Relaxed surfaces of RbCa5Nb4Ta2O19 (Pmc21)

Miller indices refer to the conventional cell with roughly a = 26.9 Å, b = 5.5 Å, c = 5.5 Å. A slab's termination, or an adsorbate's site, needn't be the most stable one. Unless it was free, the lattice is the bulk crystal's, which may come from another functional.

A (001) slab (20 Ca, 16 Nb, 76 O, 4 Rb and 8 Ta atoms), relaxed in r2SCAN with the first 50 atoms held:
124
Lattice="5.4964 0 0 0 26.9264 0 0 0 27.0206" pbc="T T F"
Ca 4.086 0 11.802
O 1.846 3.972 11.92
O 1.846 22.955 11.92
Nb 1.371 1.982 12.068
Nb 1.385 5.971 12.068
O 0.975 7.826 12.141
Ca 4.168 8.216 12.131
Ta 1.393 10.173 12.128
O 1.594 11.933 12.134
Rb 4.106 13.463 12.136
O 1.594 14.993 12.134
Ta 1.393 16.753 12.128
Ca 4.168 18.71 12.131
O 0.975 19.101 12.141
Nb 1.385 20.955 12.068
Nb 1.371 24.944 12.068
O 0.92 0 12.203
Ca 4.165 3.991 12.326
Ca 4.165 22.935 12.326
O 3.063 6.22 13.127
O 3.063 20.706 13.127
O 3.039 1.636 13.178
O 3.039 25.29 13.178
O 2.74 9.559 13.522
O 5.48 9.927 13.498
O 5.48 17 13.498
O 2.74 17.367 13.522
O 0.293 2.318 13.735
O 0.245 5.515 13.67
O 0.245 21.412 13.67
O 0.293 24.608 13.735
Ca 1.411 0 14.576
O 3.651 3.972 14.694
O 3.651 22.955 14.694
Nb 4.125 1.982 14.842
Nb 4.112 5.971 14.842
Nb 4.112 20.955 14.842
Nb 4.125 24.944 14.842
O 4.521 7.826 14.915
Ca 1.328 8.216 14.905
Ta 4.103 10.173 14.903
O 3.903 11.933 14.909
Rb 1.391 13.463 14.91
O 3.903 14.993 14.909
Ta 4.103 16.753 14.903
Ca 1.328 18.71 14.905
O 4.521 19.101 14.915
O 4.577 0 14.977
Ca 1.332 3.991 15.1
Ca 1.332 22.935 15.1
O 5.324 5.969 8.179
O 5.093 9.62 8.157
O 5.095 17.307 8.157
O 5.322 20.957 8.178
O 0.292 2.13 8.299
O 0.292 24.797 8.299
Ca 1.339 0 8.983
Ca 0.898 7.995 9.124
Ca 0.899 18.933 9.122
O 3.56 3.901 9.153
O 3.56 23.026 9.152
Nb 4.231 2.035 9.259
O 3.801 11.96 9.342
Rb 1.357 13.465 9.343
O 3.8 14.968 9.34
Nb 4.23 24.891 9.259
Ca 1.28 3.99 9.399
Ca 1.28 22.937 9.399
O 4.497 0 9.475
Nb 4.078 5.899 9.495
Ta 4.072 10.218 9.546
Ta 4.073 16.71 9.546
Nb 4.078 21.027 9.495
O 4.275 7.749 9.926
O 4.275 19.177 9.926
O 2.123 6.115 9.994
O 2.123 20.811 9.992
O 2.393 1.616 10.429
O 2.394 25.311 10.429
O 2.388 9.594 10.485
O 2.388 17.333 10.486
O 5.185 5.371 10.929
O 5.185 21.555 10.929
O 5.114 2.268 11.043
O 5.26 10.103 10.987
O 5.26 16.822 10.988
O 5.114 24.659 11.042
O 2.365 1.699 15.834
O 2.341 6.235 15.849
O 2.338 20.695 15.842
O 2.365 25.232 15.835
O 2.651 9.55 16.152
O 2.655 17.384 16.151
O 5.378 9.832 16.356
O 5.374 17.084 16.367
O 5.167 2.319 16.471
O 5.175 5.581 16.489
O 5.175 21.355 16.484
O 5.166 24.609 16.471
O 1.752 3.935 17.462
Ca 4.116 8.001 17.535
O 1.751 22.995 17.463
Ca 4.269 -0.001 17.597
Nb 1.587 1.962 17.636
Ca 4.108 18.913 17.557
Nb 1.588 24.963 17.636
O 1.041 0.001 17.705
Nb 1.511 6.072 17.665
Ta 1.565 9.954 17.693
Ta 1.566 16.939 17.672
Nb 1.507 20.852 17.658
Rb 3.954 13.405 17.828
O 1.465 15.169 17.828
Ca 4.14 3.957 17.906
O 0.836 7.867 17.921
O 1.407 11.715 17.901
O 0.838 19.062 17.896
Ca 4.139 22.967 17.907
O 3.146 1.825 18.592
O 3.097 6.039 18.56
O 3.094 20.883 18.556
O 3.146 25.104 18.594
O 2.933 9.463 18.786
O 2.903 17.451 18.794
